Relaxed structures from a DFT study of Ag on Sn's site in free-standing monolayer 1T-SnS2

They can include metastable forms and reference structures, such as a clean host or a free molecule. Learned potentials proposed many of the starting structures, and made any amorphous part.

A slab (AgS72Sn35, charge -1), relaxed in HSE06:
108
Lattice="21.9573 0 0 -10.9787 19.0156 0 0 0 19" pbc="T T F"
S 16.434 1.048 8.037
S 1.92 1.05 8.003
S 12.795 1.057 8.048
S 20.024 1.067 7.969
S 0.004 4.226 7.957
S 3.693 4.236 8.011
S 14.622 4.234 8.041
S 18.262 4.245 7.995
S -1.837 7.399 8.01
S 1.839 7.396 8.014
S 5.501 7.406 8.044
S 16.453 7.411 8.037
S -3.663 10.565 8.047
S 0.001 10.561 8.034
S 3.663 10.563 8.046
S 1.828 13.725 8.047
S -0.002 16.897 8.049
S 3.649 16.893 8.045
S 5.513 1.044 8.062
S 9.154 1.056 8.057
S 7.329 4.229 8.055
S 10.975 4.234 8.057
S 9.152 7.412 8.064
S 12.801 7.414 8.061
S 7.328 10.584 8.07
S 10.979 10.597 8.091
S 14.629 10.587 8.073
S -5.487 13.732 8.075
S -1.829 13.726 8.052
S 5.49 13.729 8.064
S 9.164 13.777 8.119
S 12.799 13.78 8.128
S -7.306 16.876 8.083
S -3.651 16.892 8.061
S 7.312 16.875 8.061
S 10.986 16.977 8.197
Sn 1.833 3.117 9.402
Sn 20.121 3.117 9.384
Sn -0.001 6.301 9.432
Ag 0 0 9.499
Sn 7.319 -0.001 9.51
Sn 10.979 0 9.502
Sn 14.639 0.002 9.492
Sn 18.327 0.004 9.482
Sn 5.485 3.155 9.496
Sn 9.148 3.17 9.508
Sn 12.808 3.171 9.499
Sn 16.469 3.159 9.474
Sn 3.658 6.32 9.472
Sn 7.318 6.34 9.503
Sn 10.978 6.347 9.51
Sn 14.638 6.341 9.495
Sn 18.297 6.321 9.462
Sn -5.489 9.508 9.5
Sn -1.828 9.491 9.479
Sn 1.827 9.491 9.48
Sn 5.489 9.508 9.501
Sn 9.151 9.524 9.522
Sn 12.806 9.524 9.523
Sn -7.319 12.694 9.538
Sn -3.659 12.674 9.507
Sn 0.001 12.669 9.493
Sn 3.66 12.676 9.5
Sn 7.321 12.696 9.53
Sn -1.829 15.844 9.504
Sn 1.831 15.845 9.495
Sn -5.491 15.857 9.527
Sn 5.494 15.86 9.506
Sn -7.348 19.011 9.518
Sn 10.98 12.715 9.568
Sn -9.142 15.899 9.616
Sn 9.146 15.898 9.598
S -0.007 2.039 10.802
S 3.666 2.14 10.94
S 14.63 2.123 10.942
S 18.286 2.139 10.918
S -1.82 5.235 10.873
S 1.815 5.239 10.882
S 5.489 5.286 10.939
S 16.466 5.284 10.926
S -3.651 8.428 10.928
S -0.001 8.418 10.911
S 3.651 8.432 10.932
S -1.823 11.601 10.941
S 1.826 11.604 10.939
S 0.004 14.781 10.946
S 3.65 14.786 10.948
S 1.825 17.959 10.945
S 5.467 17.972 10.94
S 7.33 2.123 10.958
S 10.981 2.119 10.954
S 9.15 5.29 10.957
S 12.808 5.289 10.951
S 7.316 8.453 10.957
S 10.978 8.455 10.968
S 14.642 8.451 10.954
S -5.475 11.604 10.964
S 5.478 11.61 10.959
S 9.14 11.62 10.988
S 12.816 11.617 10.991
S -7.284 14.771 11.006
S -3.644 14.782 10.961
S 7.287 14.78 10.99
S 10.975 14.79 11.043
S -9.047 17.949 11.029
S -5.457 17.967 10.965
S -1.816 17.958 10.955
S 9.061 17.966 10.995

A slab (AgS72Sn35, charge -2, net moment 1 μB), relaxed in r2SCAN+rVV10:
108
Lattice="21.931 0 0 -10.9655 18.9928 0 0 0 19" pbc="T T F"
S 10.964 16.654 7.812
S 12.823 13.653 7.95
S -7.286 16.904 7.945
S 7.284 16.904 7.948
S 9.135 1.061 8.037
S 12.796 1.061 8.038
S 9.131 7.362 8.042
S 12.799 7.362 8.042
S -3.65 10.544 8.01
S 3.649 10.544 8.012
S 7.295 10.514 8.003
S 10.965 10.515 7.997
S 14.635 10.513 8.002
S 0 10.552 8.019
S -5.468 13.708 7.967
S -1.822 13.72 7.99
S 1.821 13.72 7.991
S 5.466 13.708 7.97
S 9.106 13.653 7.951
S -3.648 16.893 7.994
S 0 16.892 8.005
S 3.647 16.894 7.997
S 1.818 1.119 8.107
S 5.472 1.073 8.058
S 16.458 1.073 8.061
S 20.11 1.119 8.109
S 3.625 4.217 8.123
S 7.293 4.213 8.071
S 10.965 4.211 8.054
S 14.637 4.213 8.073
S 18.305 4.217 8.124
S -0.001 4.25 8.115
S -1.819 7.391 8.064
S 1.818 7.391 8.064
S 5.471 7.369 8.056
S 16.459 7.368 8.056
Sn -3.666 12.671 9.449
Sn 7.323 12.668 9.438
Sn 10.965 12.676 9.42
Sn 14.607 12.668 9.436
Sn -5.523 15.838 9.427
Sn 5.522 15.838 9.43
Sn 9.197 15.871 9.352
Sn 12.733 15.871 9.351
Ag -0.001 0.004 9.511
Sn 3.577 0 9.497
Sn 7.281 0 9.49
Sn 10.965 -0.001 9.488
Sn 14.649 0 9.493
Sn 18.353 0 9.501
Sn 9.125 3.159 9.518
Sn 12.804 3.159 9.519
Sn -3.643 6.325 9.543
Sn 3.642 6.324 9.542
Sn 7.299 6.321 9.524
Sn 10.965 6.324 9.511
Sn 14.63 6.321 9.525
Sn -5.483 9.496 9.486
Sn -1.829 9.497 9.494
Sn 1.828 9.497 9.495
Sn 5.482 9.496 9.487
Sn 9.136 9.495 9.479
Sn 12.793 9.495 9.478
Sn -0.001 12.668 9.461
Sn 3.665 12.671 9.451
Sn -1.84 15.833 9.457
Sn 1.839 15.833 9.459
Sn -1.769 3.123 9.645
Sn 1.768 3.123 9.643
Sn 5.443 3.154 9.555
Sn 16.487 3.154 9.558
Sn 0 6.317 9.563
S -5.494 11.622 10.918
S -1.834 11.63 10.93
S 1.832 11.63 10.931
S 5.492 11.621 10.92
S 9.146 11.598 10.915
S 12.785 11.598 10.914
S 10.965 14.738 10.876
S -7.338 14.772 10.862
S -3.67 14.777 10.905
S -0.001 14.78 10.92
S 3.668 14.777 10.907
S 7.337 14.771 10.864
S -9.141 17.87 10.895
S -5.489 17.918 10.927
S -1.83 17.93 10.94
S 1.828 17.93 10.941
S 5.488 17.918 10.93
S 9.141 17.87 10.896
S 3.683 2.091 11.045
S 7.32 2.099 10.985
S 10.964 2.101 10.971
S 14.609 2.1 10.987
S 18.247 2.092 11.048
S -1.861 5.345 11.035
S 1.86 5.345 11.035
S 5.5 5.287 11.01
S 9.144 5.273 10.983
S 12.786 5.273 10.983
S 16.43 5.288 11.011
S 7.316 8.448 10.962
S 10.965 8.439 10.953
S 14.614 8.448 10.962
S -3.671 8.481 10.972
S -0.001 8.481 10.979
S 3.669 8.48 10.972
S 0 2.346 11.188

A slab (AgS72Sn35, charge -2, net moment 3 μB), relaxed in r2SCAN+rVV10:
108
Lattice="21.931 0 0 -10.9655 18.9928 0 0 0 19" pbc="T T F"
S 1.844 1.072 8.043
S 5.492 1.061 8.047
S 9.128 1.063 8.043
S 12.802 1.063 8.041
S 16.439 1.061 8.042
S 20.088 1.072 8.04
S 0.001 4.231 8.025
S 14.623 4.208 8.05
S 18.277 4.226 8.049
S -1.837 7.395 8.041
S 1.839 7.394 8.042
S 5.472 7.39 8.047
S 9.149 7.388 8.046
S 12.782 7.388 8.045
S 16.459 7.39 8.045
S -3.654 10.538 8.037
S 3.655 10.537 8.037
S 7.307 10.548 8.037
S 10.966 10.54 8.038
S 14.623 10.549 8.037
S 0 10.553 8.04
S -5.488 13.717 8.026
S -1.815 13.722 8.032
S 1.814 13.722 8.031
S 5.488 13.716 8.023
S 9.128 13.719 8.031
S 12.803 13.719 8.033
S -7.297 16.873 8.015
S -3.649 16.884 8.031
S 0 16.872 8.034
S 3.648 16.883 8.028
S 7.298 16.872 8.011
S 10.966 16.862 8.035
S 3.655 4.226 8.052
S 7.309 4.208 8.053
S 10.965 4.22 8.051
Ag 0 0.001 9.494
Sn 3.615 0.001 9.501
Sn 7.299 0.001 9.506
Sn 10.965 0.001 9.507
Sn 14.632 0.001 9.502
Sn 18.316 0 9.497
Sn -1.807 3.131 9.504
Sn 1.807 3.132 9.506
Sn 5.468 3.159 9.522
Sn 9.134 3.164 9.516
Sn 12.798 3.164 9.514
Sn 16.464 3.158 9.518
Sn -3.65 6.322 9.513
Sn 0 6.316 9.504
Sn 3.65 6.323 9.515
Sn 7.307 6.329 9.517
Sn 10.966 6.331 9.514
Sn 14.624 6.329 9.515
Sn -5.483 9.497 9.507
Sn -1.827 9.493 9.508
Sn 1.827 9.493 9.508
Sn 5.483 9.497 9.507
Sn 9.138 9.501 9.507
Sn 12.793 9.501 9.506
Sn -7.316 12.672 9.496
Sn -3.659 12.665 9.499
Sn 0 12.663 9.502
Sn 3.658 12.665 9.498
Sn 7.316 12.671 9.494
Sn 10.965 12.678 9.503
Sn -5.498 15.836 9.489
Sn -1.832 15.83 9.499
Sn 1.832 15.83 9.498
Sn 5.498 15.835 9.485
Sn -9.159 15.862 9.494
Sn 9.158 15.862 9.492
S 0 2.128 10.959
S 3.665 2.12 10.989
S 7.315 2.11 10.982
S 10.966 2.121 10.981
S 14.617 2.109 10.978
S 18.265 2.12 10.986
S -1.837 5.271 10.971
S 1.836 5.271 10.973
S 5.476 5.276 10.987
S 9.151 5.272 10.985
S 12.781 5.272 10.983
S 16.455 5.275 10.984
S -3.658 8.443 10.975
S 3.658 8.444 10.976
S 10.966 8.442 10.976
S 0 8.451 10.974
S 7.31 8.457 10.979
S 14.62 8.456 10.977
S -5.496 11.605 10.967
S -1.817 11.605 10.971
S 1.817 11.606 10.97
S 5.495 11.605 10.966
S 9.128 11.602 10.968
S 12.802 11.601 10.969
S -7.313 14.771 10.955
S -3.66 14.787 10.962
S 0 14.775 10.965
S 3.659 14.787 10.959
S 7.313 14.771 10.952
S 10.965 14.766 10.975
S -9.126 17.924 10.954
S -5.477 17.934 10.961
S -1.839 17.932 10.971
S 1.839 17.931 10.969
S 5.477 17.934 10.957
S 9.124 17.923 10.952

A slab (AgS72Sn35, charge -2, net moment 1 μB), relaxed in HSE06:
108
Lattice="21.9573 0 0 -10.9787 19.0156 0 0 0 19" pbc="T T F"
S 10.979 16.639 7.808
S 7.304 10.525 8.032
S 10.979 10.522 8.026
S 14.654 10.525 8.033
S -3.654 10.561 8.04
S 0 10.57 8.048
S 3.654 10.561 8.04
S -5.472 13.723 7.997
S -1.823 13.739 8.022
S 1.823 13.739 8.022
S 5.472 13.723 7.996
S 9.115 13.655 7.972
S 12.842 13.655 7.972
S -7.291 16.922 7.964
S -3.65 16.914 8.023
S 0 16.912 8.035
S 3.65 16.914 8.022
S 7.291 16.922 7.964
S 1.826 1.131 8.13
S 5.48 1.075 8.082
S 9.146 1.062 8.064
S 12.811 1.062 8.064
S 16.477 1.075 8.082
S 20.131 1.131 8.129
S 3.629 4.226 8.149
S 7.303 4.22 8.097
S 10.979 4.217 8.08
S 14.654 4.22 8.097
S 18.328 4.226 8.149
S 0 4.263 8.139
S -1.822 7.406 8.088
S 1.822 7.406 8.088
S 5.478 7.38 8.082
S 9.143 7.371 8.071
S 12.815 7.372 8.071
S 16.479 7.38 8.082
Sn 9.209 15.883 9.346
Sn 12.748 15.883 9.346
Sn 7.332 12.681 9.45
Sn 10.979 12.687 9.429
Sn -5.53 15.857 9.438
Sn 5.53 15.857 9.437
Ag 0 0.001 9.502
Sn 3.582 0 9.502
Sn 7.29 0.001 9.501
Sn 10.979 0.001 9.501
Sn 14.668 0.001 9.501
Sn 18.376 0 9.501
Sn 9.136 3.163 9.528
Sn 12.821 3.163 9.528
Sn 7.308 6.329 9.536
Sn 10.979 6.331 9.523
Sn 14.649 6.329 9.536
Sn -5.489 9.508 9.501
Sn -1.831 9.512 9.507
Sn 1.831 9.512 9.506
Sn 5.489 9.508 9.5
Sn 9.148 9.505 9.494
Sn 12.81 9.505 9.494
Sn -3.67 12.688 9.465
Sn 0 12.686 9.478
Sn 3.67 12.688 9.465
Sn 14.626 12.681 9.45
Sn -1.842 15.853 9.474
Sn 1.842 15.853 9.474
Sn 5.449 3.159 9.565
Sn 16.508 3.16 9.564
Sn -3.647 6.336 9.551
Sn 0 6.33 9.572
Sn 3.647 6.336 9.551
Sn -1.77 3.133 9.656
Sn 1.77 3.134 9.656
S -5.5 11.636 10.919
S -1.836 11.645 10.93
S 1.836 11.645 10.93
S 5.5 11.636 10.919
S 9.157 11.61 10.913
S 12.8 11.61 10.913
S -7.349 14.79 10.853
S -3.676 14.797 10.905
S 0 14.8 10.921
S 3.676 14.797 10.904
S 7.349 14.79 10.853
S 10.979 14.753 10.863
S -9.152 17.885 10.873
S -5.498 17.941 10.921
S 5.498 17.941 10.92
S 9.152 17.885 10.873
S -1.832 17.954 10.938
S 1.832 17.954 10.938
S 3.688 2.095 11.038
S 7.329 2.103 10.979
S 10.979 2.105 10.966
S 14.629 2.103 10.979
S 18.269 2.095 11.038
S 5.506 5.294 11.005
S 9.155 5.278 10.979
S 12.802 5.278 10.979
S 16.451 5.294 11.005
S -1.864 5.361 11.03
S 1.864 5.362 11.03
S 10.979 8.447 10.953
S -3.675 8.492 10.968
S 0 8.495 10.975
S 3.675 8.492 10.968
S 7.325 8.456 10.96
S 14.632 8.456 10.961
S 0 2.375 11.192

A slab (AgS72Sn35, charge +2, net moment 1 μB), relaxed in HSE06:
108
Lattice="21.9573 0 0 -10.9787 19.0156 0 0 0 19" pbc="T T F"
S 11.176 18.313 7.418
S 11.231 16.395 7.653
S 9.164 1.068 8.443
S -5.455 13.695 8.441
S 12.853 13.668 8.389
S -7.179 16.901 8.362
S 5.439 1.048 8.458
S 12.844 1.067 8.47
S 16.533 1.059 8.516
S 20.109 1.204 8.461
S 7.299 4.225 8.464
S 10.993 4.233 8.462
S 14.672 4.228 8.499
S 18.323 4.255 8.533
S -1.821 7.404 8.529
S 5.485 7.39 8.493
S 9.155 7.398 8.471
S 12.825 7.397 8.477
S 16.485 7.397 8.506
S 14.658 10.548 8.47
S -3.645 10.553 8.491
S 0.015 10.563 8.505
S 3.668 10.567 8.501
S 7.331 10.572 8.484
S 10.984 10.572 8.465
S -1.807 13.733 8.47
S 1.848 13.736 8.483
S 5.504 13.736 8.507
S 9.142 13.808 8.533
S -3.612 16.915 8.451
S 0.026 16.911 8.461
S 3.676 16.913 8.475
S 7.343 16.869 8.513
S 3.565 4.199 8.582
S 0.064 4.264 8.598
S 1.838 7.4 8.554
Ag -0.009 0.265 9.61
Sn -9.029 15.79 9.736
Sn 11.02 0.007 9.911
Sn 14.656 0.006 9.941
Sn 5.496 3.188 9.923
Sn 9.169 3.181 9.901
Sn 12.826 3.178 9.927
Sn 7.337 6.347 9.927
Sn 10.993 6.341 9.919
Sn 14.645 6.341 9.949
Sn 5.5 9.52 9.944
Sn 9.163 9.505 9.929
Sn 12.818 9.503 9.924
Sn -7.28 12.64 9.907
Sn -3.621 12.66 9.923
Sn 0.02 12.686 9.935
Sn 3.661 12.682 9.949
Sn 10.986 12.671 9.902
Sn -5.396 15.783 9.861
Sn -1.779 15.841 9.916
Sn 5.45 15.849 9.945
Sn 1.841 15.853 9.926
Sn -3.572 19.012 9.905
Sn 16.482 3.173 9.977
Sn -1.844 3.251 10.018
Sn -3.67 6.37 9.988
Sn -0.017 6.424 10.009
Sn 3.69 6.406 9.992
Sn -5.48 9.505 9.951
Sn -1.822 9.533 9.963
Sn 1.843 9.542 9.974
Sn 7.296 12.644 9.961
Sn -7.086 18.882 9.992
Sn 7.337 18.993 9.99
Sn 8.963 15.779 10.143
Sn 1.805 3.432 10.235
S -9.276 18.098 10.824
S 11.07 14.892 11.243
S 3.615 2.033 11.319
S 0.037 2.059 11.305
S 7.306 2.093 11.345
S -7.31 14.848 11.299
S 9.211 17.928 11.263
S 10.977 2.113 11.359
S 14.645 2.111 11.396
S 18.326 2.108 11.432
S 5.493 5.272 11.395
S 9.149 5.274 11.366
S 12.807 5.284 11.383
S 16.473 5.29 11.422
S -3.654 8.479 11.423
S 0.005 8.505 11.445
S 3.685 8.488 11.43
S 7.331 8.454 11.381
S 10.987 8.46 11.375
S 14.638 8.466 11.393
S -5.477 11.644 11.385
S -1.815 11.643 11.401
S 1.839 11.644 11.412
S 5.488 11.61 11.41
S 9.174 11.643 11.378
S 12.82 11.657 11.355
S -3.634 14.787 11.363
S 0.015 14.8 11.385
S 3.65 14.796 11.399
S -5.396 17.891 11.417
S 5.488 17.948 11.405
S -1.798 17.962 11.368
S 1.842 17.965 11.378
S -1.815 5.324 11.466
S 7.226 14.717 11.497
S 1.851 5.444 11.582

A slab (AgS72Sn35, charge +1), relaxed in HSE06:
108
Lattice="21.9573 0 0 -10.9787 19.0156 0 0 0 19" pbc="T T F"
S 5.468 1.059 8.041
S 9.142 1.057 8.047
S 12.814 1.057 8.045
S 16.489 1.059 8.038
S 7.314 4.223 8.05
S 10.978 4.224 8.046
S 14.643 4.223 8.047
S 18.311 4.208 8.048
S 9.147 7.392 8.042
S 12.809 7.392 8.041
S 7.318 10.568 8.038
S 10.979 10.568 8.031
S 14.639 10.569 8.038
S -5.494 13.739 8.048
S 1.831 13.735 8.049
S 5.494 13.738 8.045
S 9.159 13.755 8.023
S 12.799 13.755 8.024
S -0.001 16.905 8.049
S 3.666 16.909 8.049
S 7.323 16.909 8.049
S 1.746 1.01 8.12
S 20.212 1.01 8.119
S 0 4.22 8.07
S 3.648 4.208 8.05
S -1.829 7.384 8.07
S 1.829 7.383 8.071
S 5.483 7.387 8.053
S 16.474 7.388 8.052
S -3.658 10.561 8.056
S 0 10.557 8.06
S 3.658 10.56 8.056
S -1.832 13.735 8.05
S -7.322 16.909 8.052
S -3.666 16.909 8.052
S 10.979 17.005 8.111
Ag 0 0 9.5
Sn 3.684 0 9.501
Sn 7.325 0 9.5
Sn 10.979 0 9.498
Sn 14.632 0 9.497
Sn 18.274 0 9.498
Sn -1.841 3.188 9.51
Sn 1.841 3.188 9.51
Sn 5.495 3.173 9.503
Sn 9.151 3.171 9.497
Sn 12.806 3.171 9.495
Sn 16.462 3.173 9.499
Sn -3.662 6.343 9.511
Sn 0 6.342 9.52
Sn 3.662 6.343 9.513
Sn 7.322 6.34 9.498
Sn 10.979 6.339 9.494
Sn 14.635 6.34 9.496
Sn -5.489 9.508 9.5
Sn -1.829 9.51 9.514
Sn 1.829 9.51 9.514
Sn 5.489 9.508 9.5
Sn 9.15 9.506 9.485
Sn 12.808 9.506 9.485
Sn -7.316 12.673 9.489
Sn -3.657 12.676 9.502
Sn 0 12.677 9.504
Sn 3.657 12.676 9.5
Sn 7.316 12.673 9.487
Sn 10.979 12.674 9.48
Sn -9.138 15.828 9.491
Sn -5.484 15.843 9.5
Sn -1.827 15.845 9.501
Sn 1.827 15.845 9.5
Sn 5.483 15.843 9.496
Sn 9.137 15.828 9.489
S 0 2.011 10.89
S 7.314 2.107 10.948
S 10.979 2.11 10.947
S 14.644 2.106 10.945
S 18.3 2.107 10.948
S 9.148 5.281 10.948
S 12.81 5.28 10.947
S 7.321 8.455 10.943
S 10.979 8.458 10.938
S 14.636 8.455 10.943
S -5.495 11.628 10.948
S 5.495 11.629 10.946
S 9.149 11.632 10.929
S 12.807 11.632 10.93
S 3.664 14.793 10.948
S 7.33 14.808 10.949
S 10.978 14.796 10.93
S -9.233 18.005 10.882
S 1.836 17.959 10.95
S 9.232 18.006 10.88
S 3.656 2.107 10.95
S -1.82 5.261 10.976
S 1.82 5.261 10.977
S 5.485 5.278 10.954
S 16.472 5.277 10.951
S -3.66 8.448 10.961
S 0 8.448 10.968
S 3.66 8.448 10.962
S -1.831 11.624 10.957
S 1.831 11.624 10.957
S -7.331 14.808 10.952
S -3.664 14.793 10.951
S 0.001 14.792 10.951
S -5.51 17.957 10.961
S -1.835 17.959 10.952
S 5.51 17.957 10.957

A slab (AgS72Sn35, charge +1), relaxed in HSE06:
108
Lattice="21.9573 0 0 -10.9787 19.0156 0 0 0 19" pbc="T T F"
S 0.712 0.094 7.458
S 2.27 1.24 7.909
S 5.627 1.055 8.273
S -0.022 4.224 8.317
S 3.675 4.247 8.334
S -7.274 16.776 8.265
S -3.6 16.889 8.332
S 19.955 0.946 8.403
S 9.206 1.047 8.38
S 12.828 1.036 8.444
S 7.353 4.227 8.355
S 11.004 4.211 8.401
S 14.655 4.189 8.436
S 18.302 4.153 8.43
S -1.843 7.375 8.363
S 1.833 7.391 8.354
S 5.509 7.401 8.366
S 9.164 7.398 8.385
S 12.814 7.383 8.389
S 16.47 7.358 8.387
S -3.66 10.538 8.369
S 0 10.549 8.378
S 3.663 10.56 8.4
S 7.326 10.583 8.415
S 10.969 10.595 8.399
S 14.629 10.554 8.366
S -5.483 13.689 8.36
S -1.819 13.711 8.375
S 1.837 13.72 8.422
S 12.771 13.795 8.403
S 0.025 16.893 8.409
S 16.451 1.005 8.495
S 5.484 13.725 8.493
S 9.115 13.844 8.548
S 3.658 16.885 8.475
S 7.313 16.814 8.578
Ag 10.697 18.857 9.6
Sn -7.258 18.974 9.597
Sn 7.357 0 9.795
Sn 1.798 3.238 9.8
Sn 5.506 3.16 9.762
Sn 9.162 3.163 9.834
Sn -0.004 6.327 9.793
Sn 3.672 6.338 9.803
Sn 7.327 6.324 9.824
Sn 10.986 6.326 9.84
Sn 18.31 6.308 9.844
Sn -1.827 9.478 9.821
Sn 1.824 9.48 9.826
Sn 5.48 9.478 9.843
Sn 9.149 9.489 9.848
Sn 12.808 9.491 9.828
Sn 16.484 9.471 9.824
Sn -7.279 12.621 9.825
Sn -3.637 12.641 9.82
Sn -0.003 12.647 9.84
Sn -5.403 15.826 9.75
Sn -1.806 15.826 9.825
Sn -1.797 3.138 9.869
Sn 16.475 3.146 9.92
Sn 12.813 3.16 9.884
Sn 14.644 6.318 9.854
Sn 3.631 12.637 9.89
Sn 7.272 12.614 9.93
Sn 10.96 12.673 9.873
Sn -8.926 15.743 9.928
Sn 1.806 15.822 9.889
Sn 0.003 19.01 9.873
Sn 3.627 19.005 9.938
Sn 5.403 15.815 9.964
Sn 7.252 18.985 9.999
Sn 8.902 15.741 10.235
S -9.321 17.98 10.819
S 3.638 2.032 11.109
S 0.069 2.111 11.139
S 5.491 5.249 11.248
S -5.544 17.941 11.17
S 7.306 2.099 11.252
S 10.967 2.109 11.318
S -1.811 5.279 11.277
S 1.848 5.299 11.252
S 9.151 5.277 11.283
S 12.808 5.289 11.311
S 16.477 5.285 11.319
S -3.654 8.434 11.281
S -0.003 8.423 11.268
S 3.657 8.424 11.279
S 7.321 8.433 11.287
S 10.988 8.457 11.288
S 14.642 8.457 11.279
S -5.474 11.593 11.277
S -1.835 11.592 11.283
S 1.805 11.577 11.309
S 5.457 11.556 11.346
S 9.153 11.608 11.332
S 12.825 11.638 11.276
S -7.209 14.743 11.327
S -3.654 14.774 11.257
S -0.025 14.757 11.309
S 11.024 14.852 11.28
S -1.857 17.939 11.285
S 9.169 17.931 11.332
S 14.627 2.11 11.368
S 18.317 2.112 11.376
S 3.599 14.743 11.376
S 1.794 17.934 11.355
S 5.438 17.921 11.425
S 7.166 14.66 11.542

A slab (AgS72Sn35, net moment 1 μB), relaxed in HSE06:
108
Lattice="21.9573 0 0 -10.9787 19.0156 0 0 0 19" pbc="T T F"
S 10.979 4.217 8.049
S 9.145 7.381 8.046
S 12.814 7.382 8.046
S 7.312 10.548 8.038
S 10.979 10.542 8.029
S 14.647 10.548 8.038
S -5.487 13.731 8.036
S 5.488 13.731 8.036
S 9.14 13.696 7.997
S 12.819 13.696 7.997
S 10.98 16.824 7.953
S -7.311 16.915 8.016
S -3.662 16.91 8.05
S 3.664 16.91 8.049
S 7.313 16.915 8.016
S 5.46 1.064 8.056
S 9.14 1.054 8.052
S 12.818 1.054 8.052
S 16.499 1.064 8.056
S 0.001 4.245 8.108
S 3.626 4.207 8.094
S 7.303 4.218 8.06
S 14.655 4.218 8.06
S 18.333 4.206 8.094
S -1.825 7.4 8.076
S 1.826 7.4 8.075
S 5.478 7.384 8.059
S 16.481 7.384 8.059
S -3.656 10.567 8.055
S 0.001 10.571 8.062
S 3.658 10.566 8.055
S -1.829 13.74 8.054
S 1.83 13.74 8.054
S 0.001 16.906 8.057
S 1.737 1.045 8.154
S 20.223 1.045 8.154
Sn 9.174 15.834 9.406
Sn 12.785 15.834 9.407
Ag 0.001 0 9.501
Sn 3.642 0 9.502
Sn 7.306 0 9.502
Sn 10.979 0 9.502
Sn 14.652 0 9.502
Sn 18.317 0 9.501
Sn 5.473 3.169 9.524
Sn 9.144 3.166 9.499
Sn 12.814 3.166 9.499
Sn 16.485 3.169 9.524
Sn -3.653 6.344 9.524
Sn 3.655 6.344 9.524
Sn 7.316 6.333 9.504
Sn 10.979 6.331 9.495
Sn 14.643 6.333 9.504
Sn 0.001 6.35 9.539
Sn -5.489 9.508 9.501
Sn -1.83 9.517 9.514
Sn 1.832 9.517 9.514
Sn 5.49 9.508 9.501
Sn 9.148 9.499 9.488
Sn 12.81 9.499 9.488
Sn -3.663 12.682 9.499
Sn 0.001 12.684 9.508
Sn 3.665 12.682 9.499
Sn 7.326 12.672 9.477
Sn 10.979 12.665 9.461
Sn 14.633 12.672 9.478
Sn -5.505 15.847 9.479
Sn -1.834 15.85 9.505
Sn 1.836 15.85 9.505
Sn 5.507 15.846 9.478
Sn -1.805 3.182 9.594
Sn 1.806 3.182 9.593
S -9.243 17.969 10.847
S 9.243 17.969 10.848
S 10.979 2.109 10.947
S 9.15 5.276 10.949
S 12.809 5.276 10.949
S 7.322 8.449 10.947
S 10.979 8.445 10.94
S 14.636 8.449 10.947
S -5.501 11.632 10.943
S 5.503 11.632 10.943
S 9.154 11.616 10.926
S 12.805 11.616 10.926
S -7.354 14.809 10.908
S -3.676 14.798 10.944
S 3.677 14.798 10.943
S 7.355 14.809 10.908
S 10.979 14.771 10.892
S -5.519 17.952 10.947
S 5.521 17.952 10.947
S 3.667 2.101 10.986
S 7.316 2.106 10.954
S 14.643 2.106 10.954
S 18.292 2.1 10.986
S 0.001 2.193 11.047
S -1.838 5.32 11.004
S 1.84 5.32 11.004
S 5.491 5.285 10.966
S 16.467 5.285 10.966
S -3.667 8.467 10.964
S 0.001 8.473 10.972
S 3.668 8.467 10.964
S -1.834 11.634 10.957
S 1.836 11.634 10.957
S 0.001 14.798 10.955
S -1.838 17.962 10.953
S 1.84 17.962 10.952
